Relaxed structures from a DFT study of atomic O adsorbed on Cu(100), with half a layer of Cl in fourfold hollows (c(2×2))

They can include metastable forms and reference structures, such as a clean host or a free molecule. Learned potentials proposed many of the starting structures, and made any amorphous part.

A slab (Cl8Cu64O), relaxed in rev-vdW-DF2 with the first 32 atoms held:
73
Lattice="10.204 0 0 0 10.204 0 0 0 24.3192" pbc="T T F"
Cu 1.276 1.276 5.066
Cu 3.826 1.276 5.066
Cu 6.378 1.276 5.066
Cu 8.928 1.276 5.066
Cu 1.276 3.826 5.066
Cu 3.826 3.826 5.066
Cu 6.378 3.826 5.066
Cu 8.928 3.826 5.066
Cu 1.276 6.378 5.066
Cu 3.826 6.378 5.066
Cu 6.378 6.378 5.066
Cu 8.928 6.378 5.066
Cu 1.276 8.928 5.066
Cu 3.826 8.928 5.066
Cu 6.378 8.928 5.066
Cu 8.928 8.928 5.066
Cu 0 0 6.87
Cu 2.551 0 6.87
Cu 5.102 0 6.87
Cu 7.653 0 6.87
Cu 0 2.551 6.87
Cu 2.551 2.551 6.87
Cu 5.102 2.551 6.87
Cu 7.653 2.551 6.87
Cu 0 5.102 6.87
Cu 2.551 5.102 6.87
Cu 5.102 5.102 6.87
Cu 7.653 5.102 6.87
Cu 0 7.653 6.87
Cu 2.551 7.653 6.87
Cu 5.102 7.653 6.87
Cu 7.653 7.653 6.87
Cu 6.378 1.248 8.687
Cu 1.275 1.28 8.694
Cu 3.814 1.262 8.677
Cu 8.942 1.262 8.677
Cu 1.276 3.826 8.687
Cu 3.798 3.826 8.688
Cu 6.378 3.827 8.672
Cu 8.957 3.827 8.688
Cu 1.276 6.374 8.694
Cu 3.814 6.391 8.677
Cu 6.378 6.407 8.687
Cu 8.942 6.391 8.677
Cu 1.276 8.929 8.671
Cu 3.83 8.929 8.694
Cu 6.378 8.929 8.687
Cu 8.925 8.928 8.694
Cu 2.553 0.002 10.49
Cu 10.202 0.003 10.491
Cu 0.006 2.545 10.517
Cu 2.546 2.544 10.518
Cu 5.013 2.462 10.491
Cu 7.742 2.462 10.49
Cu 0.005 5.109 10.518
Cu 2.546 5.109 10.518
Cu 5.014 5.191 10.49
Cu 7.741 5.191 10.49
Cu 2.553 7.652 10.489
Cu 5.095 7.658 10.518
Cu 7.66 7.659 10.518
Cu 10.203 7.651 10.49
Cu 5.095 10.198 10.518
Cu 7.66 10.198 10.517
O 6.378 3.826 10.809
Cl 6.378 1.018 12.224
Cl 1.275 1.205 12.152
Cl 3.57 3.826 12.224
Cl 9.186 3.826 12.224
Cl 1.276 6.449 12.152
Cl 6.378 6.635 12.224
Cl 3.756 8.929 12.152
Cl 8.999 8.928 12.152

A slab (Cl8Cu64O), relaxed in vdW-DF2 with the first 32 atoms held:
73
Lattice="10.6168 0 0 0 10.6168 0 0 0 25.3032" pbc="T T F"
Cu 1.327 1.327 5.271
Cu 3.981 1.327 5.271
Cu 6.636 1.327 5.271
Cu 9.289 1.327 5.271
Cu 1.327 3.981 5.271
Cu 3.981 3.981 5.271
Cu 6.636 3.981 5.271
Cu 9.289 3.981 5.271
Cu 1.327 6.636 5.271
Cu 3.981 6.636 5.271
Cu 6.636 6.636 5.271
Cu 9.289 6.636 5.271
Cu 1.327 9.289 5.271
Cu 3.981 9.289 5.271
Cu 6.636 9.289 5.271
Cu 9.289 9.289 5.271
Cu 0 0 7.148
Cu 2.655 0 7.148
Cu 5.308 0 7.148
Cu 7.963 0 7.148
Cu 0 2.655 7.148
Cu 2.655 2.655 7.148
Cu 5.308 2.655 7.148
Cu 7.963 2.655 7.148
Cu 0 5.308 7.148
Cu 2.655 5.308 7.148
Cu 5.308 5.308 7.148
Cu 7.963 5.308 7.148
Cu 0 7.963 7.148
Cu 2.655 7.963 7.148
Cu 5.308 7.963 7.148
Cu 7.963 7.963 7.148
Cu 3.967 1.312 9.039
Cu 6.636 1.28 9.036
Cu 9.305 1.312 9.039
Cu 3.934 3.981 9.037
Cu 6.636 3.982 8.957
Cu 9.338 3.982 9.037
Cu 3.967 6.651 9.039
Cu 6.636 6.684 9.036
Cu 9.305 6.651 9.039
Cu 1.327 9.29 9.029
Cu 1.327 1.333 9.05
Cu 1.327 3.981 9.063
Cu 1.328 6.63 9.05
Cu 3.986 9.29 9.05
Cu 6.636 9.29 9.063
Cu 9.285 9.29 9.05
Cu 0.002 -0.001 10.908
Cu 5.294 0.002 10.95
Cu 7.978 0.001 10.949
Cu 2.656 2.639 10.95
Cu 5.204 2.55 10.916
Cu 8.068 2.55 10.916
Cu 10.616 2.64 10.949
Cu 10.615 5.324 10.95
Cu 5.205 5.413 10.916
Cu 8.067 5.413 10.915
Cu 0.002 7.964 10.907
Cu 2.653 7.965 10.907
Cu 7.977 7.962 10.95
Cu 2.652 10.616 10.907
O 6.636 3.981 11.047
Cu 2.656 5.323 10.95
Cu 5.294 7.961 10.95
Cl 1.327 1.248 12.65
Cl 1.328 6.715 12.65
Cl 3.903 9.29 12.65
Cl 9.369 9.29 12.65
Cl 6.636 1.069 12.712
Cl 3.723 3.981 12.712
Cl 9.548 3.981 12.712
Cl 6.636 6.893 12.712

A slab (Cl8Cu64O), relaxed in RPBE with the first 32 atoms held:
73
Lattice="10.3882 0 0 0 10.3882 0 0 0 24.7584" pbc="T T F"
Cu 1.299 1.299 5.158
Cu 3.895 1.299 5.158
Cu 6.493 1.299 5.158
Cu 9.089 1.299 5.158
Cu 1.299 3.895 5.158
Cu 3.895 3.895 5.158
Cu 6.493 3.895 5.158
Cu 9.089 3.895 5.158
Cu 1.299 6.493 5.158
Cu 3.895 6.493 5.158
Cu 6.493 6.493 5.158
Cu 9.089 6.493 5.158
Cu 1.299 9.089 5.158
Cu 3.895 9.089 5.158
Cu 6.493 9.089 5.158
Cu 9.089 9.089 5.158
Cu 0 0 6.994
Cu 2.598 0 6.994
Cu 5.194 0 6.994
Cu 7.792 0 6.994
Cu 0 2.598 6.994
Cu 2.598 2.598 6.994
Cu 5.194 2.598 6.994
Cu 7.792 2.598 6.994
Cu 0 5.194 6.994
Cu 2.598 5.194 6.994
Cu 5.194 5.194 6.994
Cu 7.792 5.194 6.994
Cu 0 7.792 6.994
Cu 2.598 7.792 6.994
Cu 5.194 7.792 6.994
Cu 7.792 7.792 6.994
Cu 3.882 1.285 8.839
Cu 6.493 1.264 8.838
Cu 9.104 1.285 8.839
Cu 3.861 3.896 8.838
Cu 6.493 3.896 8.812
Cu 9.125 3.896 8.838
Cu 3.882 6.507 8.839
Cu 6.493 6.528 8.838
Cu 9.104 6.507 8.839
Cu 1.299 9.09 8.828
Cu 1.299 1.305 8.855
Cu 1.299 3.896 8.851
Cu 1.299 6.486 8.855
Cu 3.902 9.09 8.855
Cu 6.493 9.09 8.851
Cu 9.083 9.09 8.855
Cu 2.599 0.002 10.678
Cu 5.186 0.005 10.713
Cu 7.8 0.005 10.713
Cu 10.387 0.002 10.678
Cu 5.123 2.526 10.65
Cu 7.862 2.526 10.65
Cu 2.602 2.589 10.713
Cu 10.383 2.589 10.713
Cu 2.603 5.202 10.713
Cu 10.384 5.202 10.713
Cu 5.124 5.266 10.65
Cu 7.862 5.265 10.65
Cu 2.599 7.79 10.678
Cu 5.186 7.786 10.713
Cu 7.799 7.786 10.713
Cu 10.387 7.79 10.678
O 6.493 3.896 11.047
Cl 6.493 0.996 12.442
Cl 1.299 1.214 12.357
Cl 3.593 3.896 12.442
Cl 9.393 3.896 12.442
Cl 1.299 6.578 12.357
Cl 6.493 6.796 12.442
Cl 3.811 9.09 12.357
Cl 9.175 9.09 12.357
